Relaxed surfaces of RbBH4 (P42/nmc)

Miller indices refer to the conventional cell with roughly a = 4.9 Å, c = 6.9 Å. A slab's termination, or an adsorbate's site, needn't be the most stable one. Unless it was free, the lattice is the bulk crystal's, which may come from another functional.

A (110) slab (6 B, 24 H and 6 Rb atoms), relaxed in r2SCAN:
36
Lattice="6.9026 0 0 0 6.9295 0 0 0 24.2446" pbc="T T F"
H 2.747 0.707 7.951
H 6.198 2.758 7.951
H 0.704 4.172 7.951
H 4.156 6.223 7.951
Rb 0 0 8.685
B 3.451 0 8.662
B 0 3.465 8.662
Rb 3.451 3.465 8.685
H 4.158 0.706 9.376
H 0.707 2.759 9.376
H 6.195 4.17 9.376
H 2.744 6.224 9.376
H 0.707 0.708 11.416
H 4.159 2.757 11.416
H 2.744 4.172 11.416
H 6.195 6.222 11.416
B 0 0 12.122
Rb 3.451 0 12.122
Rb 0 3.465 12.122
B 3.451 3.465 12.122
H 6.195 0.708 12.829
H 2.744 2.757 12.829
H 4.159 4.172 12.829
H 0.707 6.222 12.829
H 2.744 0.706 14.869
H 6.195 2.759 14.869
H 0.707 4.17 14.869
H 4.158 6.224 14.869
Rb 0 0 15.56
B 3.451 0 15.583
B 0 3.465 15.583
Rb 3.451 3.465 15.56
H 4.156 0.707 16.293
H 0.704 2.758 16.293
H 6.198 4.172 16.293
H 2.747 6.223 16.293

A (001) slab (4 B, 16 H and 4 Rb atoms), relaxed in r2SCAN:
24
Lattice="4.8999 0 0 0 4.8999 0 0 0 27.6682" pbc="T T F"
H 0.998 0 7.953
H 3.902 0 7.953
B 0 0 8.663
Rb 2.45 2.45 8.684
H 0 0.999 9.377
H 0 3.901 9.377
H 2.45 1.449 11.4
H 2.45 3.451 11.4
Rb 0 0 12.105
B 2.45 2.45 12.107
H 1.449 2.45 12.813
H 3.451 2.45 12.813
H 1.001 0 14.855
H 3.899 0 14.855
B 0 0 15.561
Rb 2.45 2.45 15.563
H 0 1.001 16.268
H 0 3.899 16.268
H 2.45 1.451 18.291
H 2.45 3.449 18.291
Rb 0 0 18.984
B 2.45 2.45 19.006
H 1.452 2.45 19.715
H 3.448 2.45 19.715

A (210) slab (10 B, 40 H and 10 Rb atoms), relaxed in r2SCAN:
60
Lattice="6.9026 0 0 0 10.9565 0 0 0 27.5508" pbc="T T F"
H 6.139 1.927 7.977
H 0.661 3.267 8.393
Rb 3.433 2.394 8.918
B 6.88 2.353 8.851
H 4.129 5.128 9.045
H 0.703 1.447 9.247
H 2.733 6.463 9.531
H 6.216 2.78 9.798
Rb 6.886 5.541 9.968
B 3.436 5.558 9.958
H 6.181 8.333 10.185
H 2.725 4.662 10.404
H 0.729 9.62 10.641
H 4.156 5.973 10.86
H 4.093 0.625 11.148
Rb 3.441 8.728 11.142
B 6.897 8.752 11.087
H 0.668 7.833 11.545
H 2.73 1.996 11.672
Rb 6.897 1.075 12.04
H 6.199 9.217 11.985
B 3.44 1.085 12.082
H 6.189 3.957 12.3
H 2.738 0.207 12.564
H 0.717 5.28 12.763
H 4.199 1.516 12.94
Rb 3.453 4.38 13.215
B 6.902 4.387 13.198
H 4.154 7.218 13.454
H 0.697 3.478 13.632
H 2.755 8.574 13.919
H 6.2 4.835 14.097
Rb 6.9 7.672 14.335
B 3.452 7.665 14.353
H 6.155 10.536 14.611
H 2.735 6.772 14.787
H 0.714 0.889 14.986
H 4.164 8.095 15.251
B 0.011 0.01 15.469
Rb 3.457 0.02 15.51
H 4.155 2.835 15.566
H 0.721 10.056 15.879
H 2.783 4.219 16.006
H 6.261 0.47 16.403
Rb 0.011 3.324 16.409
B 3.457 3.301 16.464
H 6.198 6.079 16.69
H 2.722 2.432 16.91
H 0.726 7.39 17.147
H 4.173 3.719 17.365
B 0.015 6.494 17.593
Rb 3.468 6.511 17.583
H 4.138 9.272 17.753
H 0.718 5.589 18.02
H 2.748 10.606 18.303
H 6.225 6.924 18.506
Rb 0.018 9.659 18.633
B 3.474 9.699 18.7
H 2.79 8.785 19.158
H 4.215 10.125 19.573

A (111) slab (8 B, 32 H and 8 Rb atoms), relaxed in r2SCAN:
48
Lattice="6.9295 0 0 3.4648 7.7234 0 0 0 28.6371" pbc="T T F"
H 4.237 4.372 8
H 2.851 5.708 8.547
B 3.488 4.72 8.902
Rb 6.94 4.754 8.954
H 2.724 3.799 9.17
H 6.253 7.409 9.548
H 4.145 4.998 9.906
H 4.232 0.877 10.226
B 6.948 7.681 10.519
Rb 3.475 7.634 10.558
H 7.559 2.736 10.941
H 7.611 6.701 10.851
H 2.766 0.284 11.46
H 6.195 4.023 11.647
Rb 3.447 3.064 11.901
B 6.902 3.063 11.926
H 6.197 2.127 12.276
H 2.745 5.804 12.656
H 7.662 3.367 12.836
H 4.177 7.057 13.277
B 3.463 6.114 13.6
Rb 6.927 6.122 13.591
H 4.164 5.158 13.909
H 4.164 1.211 14.084
H 9.695 6.44 14.553
H 2.766 2.493 14.728
B 3.467 1.537 15.037
Rb 6.932 1.529 15.046
H 2.753 0.594 15.361
H 6.197 4.284 15.801
H 4.185 1.847 15.981
H 7.662 5.524 16.361
Rb 3.482 4.587 16.736
B 6.957 4.588 16.711
H 7.664 3.628 16.99
H 4.163 7.367 17.177
H 6.3 4.915 17.696
H 6.248 0.95 17.786
Rb 3.454 0.017 18.08
B 10.376 7.694 18.118
H 9.627 6.774 18.411
H 2.784 2.654 18.731
H 0.676 0.242 19.089
H 4.206 3.852 19.467
B 3.441 2.931 19.735
Rb 6.919 2.897 19.683
H 4.079 1.943 20.09
H 2.692 3.279 20.637
